Relaxed structures from a DFT study of interstitial F in amorphous In-Zn oxide (In:Zn = 2:1)

They can include metastable forms and reference structures, such as a clean host or a free molecule. Learned potentials proposed many of the starting structures, and made any amorphous part.

A periodic cell (FIn48O96Zn24, charge -1), relaxed in r2SCAN:
169
Lattice="13.0018 0 0 0 13.0018 0 0 0 13.0018" pbc="T T T"
O 4.423 11.34 0.004
O 3.904 4.091 0.118
O 6.768 5.293 0.093
O 6.817 12.967 0.053
In 8.81 4.794 0.255
O 4.589 7.494 0.344
Zn 2.665 2.747 0.716
Zn 12.607 3.897 0.692
O 7.734 2.939 0.941
O 2.192 6.273 0.997
In 5.667 3.479 1.144
Zn 0.281 6.683 1.223
Zn 5.962 6.519 1.34
O 9.764 12.157 1.304
O 4.354 1.74 1.36
In 2.833 8.397 1.417
O 11.034 3.119 1.611
F 2.161 10.499 1.628
Zn 10.016 10.234 1.684
O 12.054 10.515 1.679
O 0.076 0.74 1.791
In 10.793 1.093 1.771
In 7.763 12.46 1.893
O 4.875 9.596 1.967
Zn 4.535 11.455 2.123
O 12.866 5.121 2.181
O 9.364 5.171 2.226
O 4.963 5.089 2.521
O 0.895 8.063 2.536
O 7.043 7.492 2.564
O 8.78 1.167 2.743
O 2.242 3.168 2.691
In 2.862 5.284 2.689
O 10.277 8.578 2.66
O 3.169 12.575 2.737
Zn 12.557 12.135 2.8
In 8.416 3.279 3.017
O 6.042 12.429 3.068
Zn 0.559 2.005 3.217
O 3.521 7.424 3.17
In 12.238 9.089 3.215
O 6.352 2.974 3.276
In 11.212 4.531 3.273
In 3.408 1.51 3.368
In 8.938 6.975 3.394
In 5.393 8.337 3.572
O 8.543 11.231 3.646
O 11.337 0.445 3.787
Zn 6.124 1.26 4.081
O 0.245 10.871 4.054
In 2.199 11.704 4.3
In 5.877 4.756 4.411
O 7.901 5.037 4.412
In 9.392 12.989 4.446
O 1.574 0.844 4.494
O 9.926 3.205 4.496
O 12.697 3.285 4.454
In 1.91 7.926 4.477
O 2.933 9.785 4.536
O 10.573 6.013 4.691
O 2.355 5.697 4.753
O 8.706 8.242 5.038
In 6.554 11.474 5
O 4.519 1.737 5.064
O 5.588 6.837 5.138
O 12.827 8.345 5.122
Zn 9.322 10.013 5.22
O 7.408 0.517 5.28
O 5.831 9.453 5.328
In 0.949 4.486 5.614
O 4.565 11.908 5.748
In 11.377 2.243 5.761
O 10.962 10.905 5.917
In 9.242 4.674 6.007
Zn 11.441 7.166 5.979
In 12.978 10.322 6.104
O 9.897 0.879 6.275
O 5.102 4.458 6.314
In 7.123 7.853 6.268
In 3.94 9.984 6.35
O 8.084 11.04 6.347
O 1.593 11.684 6.42
In 4.011 6.253 6.453
O 2.801 7.985 6.489
Zn 4.491 0.632 6.649
In 1.447 0.807 6.594
O 1.702 2.937 6.658
O 0.034 5.979 6.767
O 10.97 3.904 7.03
O 8.014 6.048 7.133
In 7.941 1.1 7.22
O 12.425 0.958 7.253
In 10.851 12.36 7.408
O 8.071 3.226 7.459
O 10.596 7.637 7.62
O 0.292 9.217 7.81
O 6.008 0.488 7.941
In 1.241 7.369 7.856
O 3.006 1.033 8.044
In 6.41 4.754 7.954
O 2.679 5.505 8.007
O 7.726 8.739 8.088
O 5.293 6.897 8.226
Zn 8.027 10.807 8.206
O 4.618 10.187 8.318
In 2.757 3.349 8.387
In 12.074 5.035 8.443
O 8.992 12.584 8.396
O 4.913 3.502 8.927
In 8.905 6.978 8.898
In 11.594 8.879 9.008
O 11.53 11.154 8.951
Zn 5.426 11.854 9.022
Zn 12.535 1.888 9.068
O 0.43 3.619 9.204
In 6.123 8.787 9.437
In 9.041 3.585 9.499
O 10.298 5.308 9.535
O 2.428 8.088 9.476
In 5.766 1.764 9.635
In 3.711 6.442 9.632
O 12.757 6.801 9.576
O 10.695 2.108 9.73
O 7.562 5.08 9.681
Zn 3.289 9.812 9.765
O 6.941 10.882 9.838
Zn 9.492 0.596 9.908
O 7.822 1.833 9.931
In 0.2 11.436 10.12
O 0.476 0.58 10.224
In 2.632 0.581 10.151
O 10.158 8.075 10.318
O 2.304 11.359 10.295
O 4.716 0.093 10.419
O 2.759 2.758 10.431
O 7.438 7.649 10.671
O 12.848 9.415 10.688
O 4.682 9.018 10.895
O 4.844 5.55 11.027
Zn 1.085 4.018 11.078
O 2.108 5.776 11.113
In 1.109 7.653 11.124
Zn 4.335 3.664 11.216
Zn 6.714 5.922 11.235
In 11.194 6.308 11.281
O 8.911 12.861 11.536
Zn 11.055 2.714 11.646
Zn 7.464 11.546 11.622
O 9.209 3.381 11.739
O 5.712 2.27 11.809
O 12.07 4.425 11.834
In 8.892 8.549 11.961
In 7.826 1.743 12.168
O 0.22 11.631 12.307
O 2.551 0.349 12.367
Zn 10.399 12.08 12.458
In 0.42 0.76 12.65
O 11.294 0.961 12.582
Zn 3.531 5.954 12.583
O 9.549 6.61 12.554
O 12.515 7.454 12.626
O 1.887 9.05 12.576
O 10.324 10.056 12.58
In 2.36 11.157 12.555
In 4.744 0.446 12.678
O 7.437 9.913 12.724
O 0.982 2.82 12.789
In 5.418 9.383 12.84
In 12.428 9.641 12.785

A periodic cell (FIn48O96Zn24, charge -1), relaxed in HSE06:
169
Lattice="13.0018 0 0 0 13.0018 0 0 0 13.0018" pbc="T T T"
O 4.415 11.346 0.006
O 3.913 4.081 0.138
O 6.766 5.311 0.074
O 6.806 12.975 0.061
In 8.784 4.816 0.252
O 4.587 7.505 0.344
Zn 2.648 2.761 0.739
Zn 12.599 3.892 0.697
O 7.689 2.954 0.941
O 2.208 6.262 1.029
In 5.646 3.469 1.184
Zn 0.295 6.69 1.23
Zn 5.963 6.518 1.329
O 9.738 12.136 1.305
O 4.34 1.727 1.376
In 2.839 8.386 1.415
F 2.192 10.488 1.605
O 12.066 10.48 1.649
O 11.062 3.089 1.652
Zn 10.031 10.211 1.653
O 0.099 0.728 1.78
In 10.8 1.076 1.753
In 7.756 12.482 1.899
O 4.905 9.599 1.966
Zn 4.522 11.453 2.137
O 12.827 5.135 2.171
O 9.361 5.154 2.217
O 4.961 5.091 2.539
O 0.918 8.066 2.543
O 7.054 7.469 2.568
O 8.786 1.185 2.713
O 2.236 3.171 2.705
In 2.872 5.285 2.711
O 10.297 8.574 2.664
Zn 12.556 12.106 2.758
O 3.167 12.554 2.808
In 8.422 3.285 3.009
O 6.047 12.438 3.067
Zn 0.519 1.99 3.241
O 3.537 7.455 3.182
In 12.257 9.079 3.201
O 6.37 2.998 3.298
In 11.208 4.523 3.278
In 3.372 1.499 3.378
In 8.956 6.976 3.39
In 5.421 8.333 3.556
O 11.324 0.393 3.717
O 8.53 11.269 3.665
O 0.229 10.856 4.043
Zn 6.114 1.273 4.084
In 2.153 11.713 4.342
In 9.397 0.021 4.416
In 5.902 4.79 4.41
O 7.914 5.062 4.407
O 1.558 0.86 4.513
O 9.914 3.214 4.507
O 12.681 3.291 4.497
In 1.926 7.929 4.485
O 2.884 9.807 4.611
O 2.336 5.701 4.735
O 10.574 6.009 4.683
O 8.719 8.251 5.023
In 6.57 11.492 4.992
O 4.5 1.718 5.051
O 12.838 8.337 5.105
O 5.604 6.856 5.152
Zn 9.312 10.04 5.214
O 7.424 0.537 5.266
O 5.853 9.459 5.288
In 0.964 4.489 5.621
In 11.348 2.307 5.826
O 4.609 11.891 5.791
O 10.967 10.896 5.943
In 9.233 4.701 6
Zn 11.462 7.156 5.976
In 12.966 10.304 6.097
O 9.917 0.876 6.244
In 7.154 7.857 6.25
O 5.131 4.48 6.301
In 4.003 9.96 6.336
O 8.069 11.045 6.35
O 1.5 11.732 6.421
In 4.05 6.263 6.485
O 2.82 7.955 6.489
In 1.414 0.836 6.605
Zn 4.495 0.628 6.651
O 1.702 2.954 6.679
O 0.051 5.965 6.785
O 10.935 3.957 7.052
O 8.014 6.049 7.139
In 7.953 1.101 7.194
O 12.403 1.002 7.268
In 10.869 12.37 7.397
O 8.079 3.211 7.468
O 10.611 7.621 7.627
In 1.26 7.358 7.85
O 0.289 9.18 7.782
O 6.031 0.496 7.939
In 6.425 4.73 7.949
O 2.989 1.027 8.033
O 2.7 5.488 8.009
O 7.717 8.73 8.072
Zn 8.037 10.818 8.201
O 5.282 6.882 8.253
O 4.626 10.166 8.308
In 2.791 3.339 8.379
O 9.017 12.612 8.374
In 12.062 5.058 8.461
O 4.927 3.471 8.895
In 8.916 6.984 8.889
O 11.569 11.155 8.923
In 11.614 8.865 9.002
Zn 5.428 11.849 9.009
Zn 12.523 1.898 9.101
O 0.392 3.636 9.22
In 6.135 8.785 9.432
In 9.037 3.59 9.517
O 2.43 8.066 9.477
In 5.769 1.75 9.631
O 10.287 5.318 9.555
In 3.7 6.421 9.637
O 12.758 6.804 9.587
O 10.674 2.121 9.749
O 7.551 5.052 9.671
Zn 3.299 9.794 9.755
O 6.95 10.885 9.82
Zn 9.453 0.614 9.911
O 7.807 1.855 9.965
In 2.632 0.578 10.144
In 0.211 11.438 10.114
O 0.486 0.573 10.223
O 10.169 8.081 10.309
O 2.305 11.347 10.283
O 4.706 0.09 10.4
O 2.761 2.757 10.407
O 7.46 7.631 10.628
O 12.857 9.418 10.676
O 4.712 9.037 10.89
O 4.827 5.53 11.022
Zn 1.071 4.025 11.075
O 2.103 5.785 11.13
In 1.111 7.656 11.122
Zn 4.324 3.646 11.235
Zn 6.698 5.918 11.206
In 11.193 6.312 11.292
O 8.892 12.874 11.543
Zn 7.457 11.543 11.62
Zn 11.033 2.718 11.662
O 5.685 2.242 11.799
O 9.191 3.383 11.77
O 12.052 4.433 11.851
In 8.889 8.539 11.933
In 7.794 1.757 12.178
O 2.552 0.334 12.35
O 0.236 11.62 12.294
In 2.365 11.141 12.53
Zn 10.368 12.082 12.461
O 11.305 0.951 12.591
Zn 3.531 5.946 12.594
O 9.548 6.62 12.55
O 12.524 7.464 12.621
O 1.917 9.036 12.563
O 10.316 10.048 12.559
In 4.733 0.444 12.678
In 0.43 0.75 12.653
O 7.426 9.883 12.681
O 0.977 2.811 12.781
In 5.408 9.394 12.841
In 12.414 9.64 12.752
